Relaxed surfaces of LaSrPt2P2 (P-6m2)

Miller indices refer to the conventional cell with roughly a = 4.2 Å, c = 8.5 Å. A slab's termination, or an adsorbate's site, needn't be the most stable one. Unless it was free, the lattice is the bulk crystal's, which may come from another functional.

A (10-12) slab (5 La, 10 P, 10 Pt and 5 Sr atoms), relaxed in r2SCAN with the first 6 atoms held:
30
Lattice="4.1658 0 0 0 11.255 0 0 0 27.7222" pbc="T T F"
Pt 0 1.924 13.418
Pt 2.083 7.48 13.358
La 2.083 4.317 13.849
Sr 0 9.944 13.849
P 0 6.68 14.257
P 2.083 1.182 14.365
Pt 2.083 0.783 8.064
Pt 0 6.566 8.186
Sr 0 3.267 8.356
La 2.083 8.883 8.411
P 0 11.23 8.553
P 2.083 5.751 8.67
Pt 0 9.878 10.515
Pt 2.083 4.362 10.591
Sr 2.083 1.052 11.101
La 0 6.673 11.138
P 2.083 9.001 11.472
P 0 3.489 11.57
Pt 0 5.174 16.148
Pt 2.083 10.881 16.219
La 0 2.01 16.564
Sr 2.083 7.626 16.589
P 2.083 4.349 17.043
P 0 10.074 17.141
Pt 2.083 2.865 18.939
Pt 0 8.589 19.033
La 2.083 10.995 19.314
Sr 0 5.332 19.392
P 0 2.036 19.613
P 2.083 7.841 19.694

A (0001) slab (4 La, 8 P, 8 Pt and 4 Sr atoms), relaxed in r2SCAN:
24
Lattice="4.1658 0 0 0 7.2153 0 0 0 32.9158" pbc="T T F"
Sr 0 7.187 8.141
Pt 0 2.423 9.983
Pt 2.083 5.992 9.987
P 2.083 1.22 10.066
P 0 4.798 10.093
La 0 0.019 12.128
La 2.083 3.597 12.103
P 2.083 1.208 14.221
Pt 0 2.412 14.235
P 0 4.812 14.226
Pt 2.083 6.014 14.225
Sr 0 0.004 16.456
Sr 2.083 3.612 16.46
P 2.083 1.205 18.69
Pt 0 2.406 18.691
P 0 4.816 18.694
Pt 2.083 6.02 18.68
La 2.083 3.627 20.788
La 0 7.205 20.813
P 2.083 1.19 22.822
P 0 4.828 22.85
Pt 0 2.384 22.929
Pt 2.083 6.03 22.933
Sr 2.083 3.579 24.775

A (21-35) slab (10 La, 20 P, 20 Pt and 10 Sr atoms), relaxed in r2SCAN with the first 22 atoms held:
60
Lattice="11.0216 0 0 -2.3618 11.0044 0 0 0 26.202" pbc="T T F"
Pt 6.298 5.685 11.149
P 8.66 5.433 11.529
Sr 7.085 2.545 11.566
Pt 3.149 10.691 11.626
P 5.511 10.381 11.96
La 3.936 7.625 12.101
Pt 2.362 4.841 12.22
Sr 3.149 1.701 12.637
P 4.724 4.588 12.6
Pt -0.787 9.847 12.697
P 1.575 9.536 13.03
La 0 6.78 13.172
Pt 9.447 3.996 13.29
Sr 10.234 0.856 13.707
P 0.787 3.743 13.67
Pt 6.298 9.002 13.767
P 8.66 8.691 14.101
La 7.085 5.936 14.242
Pt 5.511 3.151 14.36
P 7.873 2.899 14.74
Sr 6.298 0.011 14.777
Pt 2.362 8.157 14.837
La 0.152 0.036 8.109
Pt 7.264 8.236 8.262
Sr 7.961 5.059 8.426
P -1.431 8.212 8.358
P 8.92 1.944 8.51
Pt 6.599 2.097 8.693
La 4.856 10.106 8.988
P 5.523 7.072 9.288
Pt 3.202 7.228 9.362
Sr 4.009 4.085 9.453
P 4.763 0.997 9.602
Pt 2.441 1.142 9.685
Pt -0.835 6.587 9.971
La 0.881 9.207 9.955
P 1.438 6.129 10.44
Pt 9.391 0.562 10.49
Sr -0.023 3.373 10.524
P 0.695 0.252 11.005
La 7.886 8.466 11.12
P 4.745 7.817 15.177
La 3.14 5.089 15.277
Pt 1.541 2.291 15.487
P 3.863 2.078 15.679
Sr -0.032 10.22 15.857
Pt 9.43 7.322 15.959
P 0.736 7.102 16.175
La -0.736 4.243 16.423
Pt 8.602 1.481 16.649
P -0.129 1.211 16.669
Sr 7.083 9.298 16.923
Pt 5.513 6.462 17.075
P 7.82 6.11 17.154
Pt 4.847 0.761 17.311
La 6.228 3.41 17.428
P 7.03 0.269 17.843
Pt 1.73 5.844 17.821
Sr 3.225 8.506 17.929
P 3.922 5.301 18.253

A (11-20) slab (5 La, 10 P, 10 Pt and 5 Sr atoms), relaxed in r2SCAN:
30
Lattice="7.2153 0 0 0 8.6379 0 0 0 23.9715" pbc="T T F"
P 4.859 1.993 7.743
P 4.859 6.645 7.743
Sr 7.179 4.319 7.77
La 0.009 0 7.854
Pt 2.519 2.094 8.104
Pt 2.519 6.544 8.104
Pt 5.974 2.113 9.811
Pt 5.974 6.525 9.811
La 3.601 0 9.91
Sr 3.619 4.319 9.873
P 1.129 2.06 9.962
P 1.129 6.578 9.962
La 7.15 0 11.986
Pt 2.374 2.134 11.986
P 4.833 2.09 11.986
Sr 7.155 4.319 11.986
Pt 2.374 6.504 11.986
P 4.833 6.548 11.986
P 1.129 2.06 14.01
P 1.129 6.578 14.01
La 3.601 0 14.062
Sr 3.619 4.319 14.098
Pt 5.974 2.113 14.161
Pt 5.974 6.525 14.161
Pt 2.519 2.094 15.868
Pt 2.519 6.544 15.868
La 0.009 0 16.117
P 4.859 1.993 16.229
Sr 7.179 4.319 16.201
P 4.859 6.645 16.229

A (10-13) slab (5 La, 10 P, 10 Pt and 5 Sr atoms), relaxed in r2SCAN with the first 10 atoms held:
30
Lattice="4.1658 0 0 2.0829 13.8474 0 0 0 26.6679" pbc="T T F"
P 4.166 4.803 11.843
Sr 4.166 8.082 12.097
Pt 4.166 11.339 12.321
P 2.083 10.422 13.1
La 2.083 13.596 13.222
Pt 4.166 2.946 13.373
P 2.083 1.983 14.094
Sr 2.083 5.263 14.347
Pt 2.083 8.519 14.571
P 4.166 7.602 15.351
Pt 2.083 2.988 8.162
P 4.166 2.229 8.578
La 4.166 5.287 8.815
Pt 4.166 8.467 9.082
P 2.083 7.595 9.465
Sr 2.083 10.95 9.894
Pt 4.166 0.382 10.03
P 4.166 13.241 10.85
La 2.083 2.552 11.042
Pt 2.083 5.833 11.07
La 4.166 10.784 15.428
Pt 2.083 0.174 15.721
P 2.083 13.089 16.447
Sr 4.166 2.554 16.52
Pt 4.166 5.72 16.87
P 2.083 4.83 17.425
La 2.083 7.94 17.683
Pt 2.083 11.049 17.872
P 4.166 10.028 18.4
Sr 4.166 13.039 18.735

A (11-21) slab (6 La, 12 P, 12 Pt and 6 Sr atoms), relaxed in r2SCAN with the first 15 atoms held:
36
Lattice="7.2153 0 0 3.6077 8.8855 0 0 0 27.2719" pbc="T T F"
P 4.81 1.041 11.344
Pt 2.405 1.077 11.352
Sr 7.215 3.222 11.87
Pt 2.405 5.367 12.387
P 4.81 5.403 12.396
La 7.215 7.421 12.882
P 1.203 0.553 13.369
Pt 6.013 0.589 13.377
Sr 3.608 2.734 13.895
Pt 6.013 4.879 14.412
P 8.418 4.915 14.421
La 3.608 6.932 14.907
Pt 2.405 0.101 15.402
P 4.81 0.064 15.393
Sr 7.215 2.246 15.919
Sr 7.375 4.25 7.991
P 4.926 6.269 8.205
Pt 2.593 6.252 8.623
La 7.233 8.393 8.924
P 1.357 1.631 9.205
Pt 6.219 1.533 9.524
Sr 3.681 3.668 9.85
Pt 5.979 5.888 10.303
P 8.372 5.929 10.452
La 3.649 7.929 10.81
P 4.725 4.391 16.415
La 7.166 6.491 16.649
Pt 2.364 4.424 16.682
P 4.75 8.512 17.412
Pt 9.599 8.248 17.546
Sr 3.698 1.691 17.957
Pt 6.249 4.119 18.21
P 8.468 4.662 18.774
La 4.036 5.969 19.014
Pt 6.336 7.838 19.071
P 8.509 7.044 19.315

A (21-32) slab (8 La, 16 P, 16 Pt and 8 Sr atoms), relaxed in r2SCAN with the first 20 atoms held:
48
Lattice="9.59 0 0 3.6191 10.4105 0 0 0 25.2151" pbc="T T F"
La 8.685 1.148 10.651
Sr 5.7 6.353 10.651
P 1.869 2.684 10.843
P 8.626 7.837 10.894
Pt 6.782 3.476 11.749
Pt 3.712 8.711 11.721
La 9.59 5.001 11.952
Sr 6.605 10.206 11.952
P 2.774 6.537 12.143
P 5.911 1.279 12.194
Pt 0.998 2.153 13.021
Pt 7.687 7.329 13.05
Sr 3.89 3.648 13.252
La 10.495 8.854 13.252
P 3.679 10.39 13.443
P 6.816 5.132 13.494
Pt 4.973 0.772 14.35
Pt 11.493 6.006 14.322
La 7.78 2.296 14.552
Sr 4.795 7.501 14.552
P 3.228 5.232 8.052
Sr 7.377 8.883 8.119
Pt 7.591 2.075 8.181
La 10.372 3.606 8.192
Pt 4.396 7.245 8.175
P 10.165 10.394 8.173
Sr 4.737 2.565 9.209
Pt 1.847 0.897 9.329
Pt 8.557 6.077 9.35
La 11.33 7.75 9.26
P 4.56 9.165 9.473
P 7.688 3.932 9.558
Pt 2.739 4.887 10.353
Pt 9.451 10.056 10.389
P 10.594 3.847 14.665
P 7.74 9.015 14.704
Pt 12.392 9.891 15.709
Pt 5.911 4.63 15.751
Sr 2.1 0.838 15.932
La 8.718 6.023 15.887
P 4.995 2.466 16.024
P 11.372 7.744 15.96
Pt 9.825 3.103 16.701
Pt 7.006 8.266 16.737
La 9.672 10.096 16.997
Sr 3.078 4.92 17.068
P 8.698 1.166 17.311
P 5.9 6.324 17.317

A (10-14) slab (6 La, 12 P, 12 Pt and 6 Sr atoms), relaxed in r2SCAN with the first 14 atoms held:
36
Lattice="4.1658 0 0 0 16.8184 0 0 0 27.9523" pbc="T T F"
P 0 3.439 12.031
P 0 11.934 12.175
Sr 0 6.655 12.721
La 0 15.064 12.721
Pt 0 1.394 13.298
Pt 0 9.852 13.379
P 2.083 0.343 13.884
P 2.083 8.839 14.028
Sr 2.083 3.559 14.574
La 2.083 11.968 14.574
Pt 2.083 6.756 15.232
Pt 2.083 15.117 15.151
P 0 14.066 15.737
P 0 5.743 15.881
Pt 2.083 2.076 8.179
P 0 1.241 8.428
La 0 4.274 9.081
Pt 0 16.08 9.658
Pt 0 7.4 9.763
P 2.083 6.508 10.054
P 2.083 15.082 10.465
Sr 2.083 9.752 10.904
La 2.083 1.269 10.964
Pt 2.083 4.549 11.393
Pt 2.083 12.934 11.522
Sr 0 0.568 16.327
La 0 8.851 16.382
Pt 0 3.655 17.137
Pt 0 11.987 17.053
P 2.083 2.705 17.542
P 2.083 10.906 17.656
Sr 2.083 14 18.092
La 2.083 5.738 18.238
Pt 2.083 8.775 18.86
P 0 7.721 19.255
Sr 0 10.701 19.96

A (22-41) slab (10 La, 20 P, 20 Pt and 10 Sr atoms), relaxed in r2SCAN with the first 24 atoms held:
60
Lattice="7.2153 0 0 3.6077 17.4009 0 0 0 25.7154" pbc="T T F"
Sr 3.608 12.614 10.922
Pt 6.013 14.805 11.186
P 8.418 14.842 11.19
La 3.608 16.902 11.439
Pt 2.405 1.599 11.692
P 4.81 1.562 11.687
Sr 7.215 3.789 11.956
Pt 2.405 5.98 12.22
P 4.81 6.017 12.224
La 7.215 8.077 12.473
P 4.81 10.137 12.721
Pt 2.405 10.174 12.726
Sr 7.215 12.365 12.99
P 4.81 14.593 13.258
Pt 9.62 14.556 13.254
La 7.215 16.653 13.507
P 1.203 1.312 13.755
Pt 6.013 1.349 13.76
Sr 3.608 3.54 14.024
Pt 6.013 5.731 14.288
P 1.203 5.768 14.292
La 3.608 7.828 14.541
Pt 6.013 9.925 14.794
P 8.418 9.888 14.789
Sr 7.37 4.319 7.978
P 4.896 6.359 7.969
Pt 2.57 6.368 8.373
La 7.223 8.557 8.396
P 4.869 10.538 8.49
Sr 7.187 12.886 8.83
Pt 2.532 10.595 8.873
P 4.97 15.2 9.085
Pt 9.833 15.058 9.363
La 7.244 17.144 9.426
P 1.36 1.904 9.521
Pt 6.228 1.842 9.831
Sr 3.685 3.979 9.906
Pt 5.981 6.229 10.069
P 8.37 6.315 10.229
La 3.627 8.306 10.378
Pt 5.984 10.418 10.569
P 8.357 10.364 10.719
Sr 3.687 12.157 15.081
P 8.369 14.279 15.314
La 3.555 16.411 15.285
Pt 5.991 14.395 15.543
P 4.771 1.051 15.81
Pt 2.38 0.857 15.934
Pt 2.612 5.535 16.111
Sr 7.246 3.261 16.167
P 4.954 5.606 16.4
La 7.234 7.597 16.562
Pt 2.62 9.742 16.614
P 4.964 9.685 16.907
Sr 7.319 11.859 17.086
Pt 9.889 14.238 17.143
Pt 6.368 0.64 17.553
P 4.891 14.905 17.607
La 7.705 16.169 17.69
P 4.93 17.251 17.846

A (20-23) slab (7 La, 14 P, 14 Pt and 7 Sr atoms), relaxed in r2SCAN with the first 15 atoms held:
42
Lattice="4.1658 0 0 2.0829 20.3861 0 0 0 26.5255" pbc="T T F"
Pt 4.166 17.707 11.592
Sr 2.083 20.215 11.744
P 2.083 2.369 11.916
Pt 2.083 12.211 12.406
La 4.166 14.64 12.508
P 2.083 17.037 12.591
Pt 4.166 6.556 13.12
Sr 2.083 9.065 13.273
P 4.166 11.605 13.445
Pt 2.083 1.061 13.935
La 4.166 3.489 14.037
P 2.083 5.886 14.12
Pt 2.083 15.792 14.649
Sr 4.166 18.3 14.801
P 4.166 0.454 14.973
Pt 2.083 4.555 7.991
Sr 2.083 1.586 8.733
P 4.166 4.015 8.732
Pt 2.083 19.437 8.759
P 4.166 18.803 9.473
Pt 4.166 14.09 9.615
La 2.083 16.453 9.581
Sr 4.166 10.889 10.264
P 2.083 13.408 10.311
Pt 2.083 8.397 10.359
Pt 4.166 2.97 10.814
La 2.083 5.338 10.832
P 4.166 7.79 11.095
Pt 4.166 10.326 15.516
La 2.083 12.725 15.478
P 4.166 15.109 15.65
Pt 2.083 4.632 16.218
Sr 4.166 7.105 16.298
P 2.083 9.615 16.588
La 2.083 1.598 17.027
P 4.166 3.92 17.025
Pt 2.083 19.583 17.052
Pt 4.166 13.907 17.716
Sr 2.083 16.402 17.833
P 4.166 18.931 17.817
La 4.166 11.009 18.362
P 2.083 13.169 18.519

A (10-15) slab (7 La, 14 P, 14 Pt and 7 Sr atoms), relaxed in r2SCAN with the first 19 atoms held:
42
Lattice="4.1658 0 0 2.0829 19.9999 0 0 0 28.712" pbc="T T F"
P 4.166 2.458 12.116
La 2.083 17.223 12.322
Pt 2.083 11.972 12.494
P 4.166 10.904 13.047
Sr 4.166 5.596 13.101
Pt 4.166 0.305 13.189
P 4.166 19.204 13.675
La 4.166 13.969 13.88
Pt 4.166 8.718 14.053
P 2.083 7.65 14.606
Sr 2.083 2.342 14.659
Pt 4.166 17.051 14.747
P 2.083 15.95 15.233
La 2.083 10.715 15.439
Pt 2.083 5.464 15.611
P 4.166 4.396 16.164
Sr 2.083 19.088 16.218
Pt 2.083 13.797 16.305
P 4.166 12.696 16.791
Pt 2.083 1.397 8.166
P 4.166 0.551 8.308
La 4.166 3.528 9.245
Pt 2.083 18.473 9.353
P 4.166 17.42 10.084
Pt 4.166 6.597 10.229
P 2.083 5.666 10.396
La 2.083 0.37 10.859
Pt 4.166 15.184 10.947
Pt 2.083 3.611 11.577
Sr 2.083 8.848 11.583
P 2.083 14.223 11.638
La 4.166 7.443 16.951
Pt 4.166 2.175 17.207
P 2.083 1.19 17.528
Sr 4.166 15.7 17.56
Pt 4.166 10.501 17.916
P 2.083 9.385 18.427
La 2.083 4.156 18.502
Sr 2.083 12.43 19.151
Pt 2.083 7.129 19.4
P 4.166 6.037 19.693
Sr 4.166 8.925 20.683

A (22-41) slab (10 La, 20 P, 20 Pt and 10 Sr atoms), relaxed in r2SCAN with the first 24 atoms held:
60
Lattice="7.2153 0 0 3.6077 17.4009 0 0 0 25.7311" pbc="T T F"
La 3.608 8.326 10.922
Pt 6.013 10.424 11.175
P 8.418 10.387 11.17
Sr 3.608 12.614 11.439
Pt 6.013 14.805 11.703
P 8.418 14.842 11.707
La 3.608 16.902 11.956
Pt 2.405 1.599 12.209
P 4.81 1.562 12.204
Sr 7.215 3.789 12.473
Pt 2.405 5.98 12.737
P 4.81 6.017 12.741
La 7.215 8.077 12.99
P 4.81 10.137 13.238
Pt 2.405 10.174 13.243
Sr 7.215 12.365 13.507
P 4.81 14.593 13.775
Pt 9.62 14.556 13.771
La 7.215 16.653 14.024
P 1.203 1.312 14.272
Pt 6.013 1.349 14.277
Sr 3.608 3.54 14.541
Pt 6.013 5.731 14.805
P 1.203 5.768 14.809
P 4.951 1.723 7.899
La 0.228 0.11 8.022
Pt 2.624 1.9 8.327
Sr 7.174 4.26 8.319
P 4.855 6.545 8.53
Pt 2.521 6.433 8.892
La 7.22 8.574 8.909
P 4.948 10.588 9.058
Pt 2.602 10.65 9.349
Sr 7.211 12.866 9.362
P 4.981 15.223 9.536
Pt 9.851 15.104 9.83
La 7.31 17.087 9.942
Pt 5.983 1.838 10.067
P 1.173 1.86 10.206
Sr 3.638 4.016 10.362
Pt 5.977 6.231 10.58
P 8.349 6.28 10.744
La 3.636 7.82 15.081
P 8.355 9.874 15.237
Pt 5.99 9.884 15.411
Sr 3.646 12.086 15.558
P 8.356 14.213 15.704
Pt 6.038 14.304 15.967
Pt 2.608 1.15 16.099
La 3.686 16.475 16.135
P 4.947 0.959 16.359
Sr 7.185 3.285 16.649
Pt 2.601 5.511 16.632
P 4.95 5.587 16.924
La 7.254 7.559 17.086
Pt 2.527 9.675 17.086
P 4.86 9.578 17.451
Pt 9.677 14.101 17.553
Sr 7.182 11.852 17.687
P 4.712 14.009 17.801

A (22-43) slab (11 La, 22 P, 22 Pt and 11 Sr atoms), relaxed in r2SCAN with the first 25 atoms held:
66
Lattice="7.2153 0 0 3.6077 18.3712 0 0 0 26.8706" pbc="T T F"
La 7.215 16.246 11.477
Pt 2.405 4.719 11.737
P 4.81 4.754 11.75
Sr 3.608 11.476 11.966
P 4.81 18.197 12.182
Pt 9.62 18.232 12.195
La 7.215 6.706 12.456
Pt 6.013 13.551 12.717
P 8.418 13.586 12.729
Sr 3.608 1.936 12.946
Pt 2.405 8.693 13.174
P 4.81 8.657 13.162
La 3.608 15.537 13.435
P 1.203 4.046 13.709
Pt 6.013 4.011 13.696
Sr 7.215 10.767 13.925
P 8.418 17.489 14.141
Pt 6.013 17.524 14.154
La 3.608 5.998 14.415
Pt 9.62 12.842 14.675
P 4.81 12.877 14.688
Sr 7.215 1.228 14.904
P 8.418 7.949 15.12
Pt 6.013 7.984 15.133
La 7.215 14.829 15.394
P 4.911 7.049 8.043
Pt 2.738 6.232 8.213
La 7.651 8.089 8.462
P 4.872 9.365 8.836
P 8.396 15.111 8.868
Sr 3.732 3.427 9.138
Pt 6.11 14.91 9.111
Pt 2.652 9.831 9.484
La 3.606 16.974 9.605
Pt 5.997 5.665 9.682
P 1.146 5.371 9.772
Sr 7.284 12.173 9.927
P 4.941 0.66 10.147
Pt 2.599 0.552 10.445
Pt 9.612 14.291 10.659
La 3.562 7.327 10.763
P 4.745 14.289 10.87
Sr 7.229 2.662 10.984
Pt 5.966 9.363 10.952
P 8.33 9.362 11.23
P 4.732 3.397 15.651
Pt 2.355 3.293 15.767
Sr 3.629 10.07 15.868
P 4.77 16.738 16.027
Pt 9.581 16.783 16.148
La 7.235 5.272 16.381
Pt 6.219 12.19 16.431
P 8.568 12.096 16.737
Sr 3.668 0.546 16.87
P 4.741 7.307 16.987
Pt 2.408 7.264 17.182
La 3.613 14.143 17.282
Pt 6.153 2.645 17.372
P 1.268 2.484 17.75
Sr 7.331 9.343 17.783
Pt 6.214 16.221 17.807
P 8.551 16.14 18.198
La 3.603 4.643 18.29
Pt 6.128 6.637 18.707
Sr 3.754 18.1 18.658
P 8.424 6.433 18.995

A (11-26) slab (9 La, 18 P, 18 Pt and 9 Sr atoms), relaxed in r2SCAN:
54
Lattice="7.2153 0 0 0 15.192 0 0 0 26.2213" pbc="T T F"
P 4.831 3.99 8
Pt 2.559 3.462 8.192
La 3.662 6.574 8.538
Sr 7.161 14.591 8.459
Pt 5.835 2.088 8.948
P 4.8 9.679 9.042
Pt 2.534 9.315 9.145
P 1.007 2.066 9.221
La 7.204 4.891 9.543
Sr 3.658 12.422 9.707
Pt 2.427 0.299 10.04
Pt 5.975 7.881 9.975
P 1.096 7.734 10.058
P 4.795 0.288 10.208
Sr 0.017 10.714 10.75
La 3.598 3.222 10.84
Pt 2.38 6.12 11.259
P 4.831 6.14 11.317
Pt 6.066 13.747 11.269
P 1.241 13.778 11.287
La 7.197 1.506 11.967
Sr 3.631 9.051 11.997
Pt 6.032 4.395 12.449
P 1.218 4.408 12.52
Pt 2.398 12.082 12.534
P 4.863 12.089 12.566
Sr 7.184 7.367 13.111
La 3.634 14.963 13.111
P 4.863 2.645 13.655
Pt 2.398 2.652 13.688
P 1.218 10.327 13.701
Pt 6.032 10.339 13.773
Sr 3.631 5.683 14.225
La 7.197 13.228 14.254
P 1.241 0.956 14.934
P 4.831 8.594 14.904
Pt 6.066 0.987 14.952
Pt 2.38 8.614 14.962
La 3.598 11.512 15.382
Sr 0.017 4.02 15.472
P 4.795 14.446 16.013
Pt 5.975 6.853 16.246
P 1.096 7 16.164
Pt 2.427 14.435 16.181
Sr 3.658 2.313 16.515
La 7.204 9.843 16.678
P 1.007 12.668 17
Pt 2.534 5.419 17.076
P 4.8 5.055 17.18
Pt 5.835 12.646 17.273
La 3.662 8.16 17.683
Sr 7.161 0.144 17.762
Pt 2.559 11.272 18.029
P 4.831 10.744 18.222
